Relaxed point defects in NaRh5P3 (Pnma)

Each is one defect in a periodic cell, named by the atoms that it adds and removes. Nearby atoms may have rearranged, and its site needn't be the most stable one. Unless it was free, the lattice is the bulk crystal's, which may come from another functional.

One interstitial He atom (HeNa8P24Rh40), relaxed in r2SCAN with the lattice free:
73
Lattice="0 -7.8044 0 -0.0034 19.511 -7.2278 18.3158 -19.511 0.0087" pbc="T T T"
Rh 5.485 4.889 -6.819
Rh 5.484 8.792 -6.82
P 7.68 4.889 -6.4
P 7.683 8.792 -6.413
Rh 18.091 -6.817 -6.337
Na 15.732 -4.86 -6.284
Rh 18.077 -2.915 -6.334
Na 15.732 -0.97 -6.284
Rh 9.011 2.94 -6.295
Rh 9.011 6.839 -6.295
P 13.587 0.987 -6.167
P 1.449 10.741 -6.172
P 1.449 14.647 -6.172
P 13.568 -2.915 -6.141
Rh 3.744 6.839 -6.051
Rh 3.744 10.744 -6.051
Rh 11.288 -2.915 -6.03
Rh 11.318 0.987 -5.986
Rh 2.16 4.889 -4.795
Rh 2.16 8.792 -4.799
P 10.582 -4.921 -4.655
Rh 12.903 -4.887 -4.746
P 10.582 -0.909 -4.655
Rh 12.903 -0.943 -4.746
P 4.421 0.987 -4.645
P 4.421 4.889 -4.642
Rh 18.211 -12.67 -4.502
Rh 18.211 -8.768 -4.502
Rh 8.904 -2.915 -4.456
Na 6.558 -0.965 -4.5
Rh 8.909 0.987 -4.459
Na 6.558 2.94 -4.5
P 16.857 -10.719 -4.378
P 16.869 -6.817 -4.389
Rh 14.639 -10.719 -3.977
Rh 14.667 -6.817 -3.993
Rh 3.648 -0.964 -3.204
Rh 3.648 2.938 -3.204
Na 11.626 -10.719 -3.149
P 1.446 -0.964 -2.796
P 1.446 2.938 -2.796
Rh 9.386 -8.766 -2.726
Na 11.741 -6.817 -2.664
Rh 9.386 -4.868 -2.726
Rh 0.11 0.987 -2.684
Rh 0.11 4.889 -2.688
P 7.682 -6.817 -2.555
P 13.889 -12.668 -2.523
P 13.889 -8.77 -2.523
P 7.693 -2.915 -2.546
Rh 16.155 -16.59 -2.409
Rh 16.155 -12.653 -2.409
Rh 5.389 -6.817 -2.435
Rh 5.39 -2.915 -2.431
He 12.002 -10.719 -1.435
Rh 14.595 -14.622 -1.162
Rh 6.982 -8.77 -1.185
Rh 6.982 -4.864 -1.185
Rh 14.582 -18.524 -1.114
P 16.873 -22.426 -1.021
P 16.871 -18.524 -1.013
P 4.716 -8.768 -1.031
P 4.716 -4.866 -1.031
Rh 9.23 -14.622 -0.89
Rh 9.254 -10.719 -0.884
Na 2.576 -6.817 -0.894
Na 2.576 -2.915 -0.895
P 10.596 -16.542 -0.757
P 10.596 -12.701 -0.757
Rh 0.22 -4.863 -0.848
Rh 0.22 -0.967 -0.848
Rh 12.843 -20.556 -0.318
Rh 12.843 -16.491 -0.318
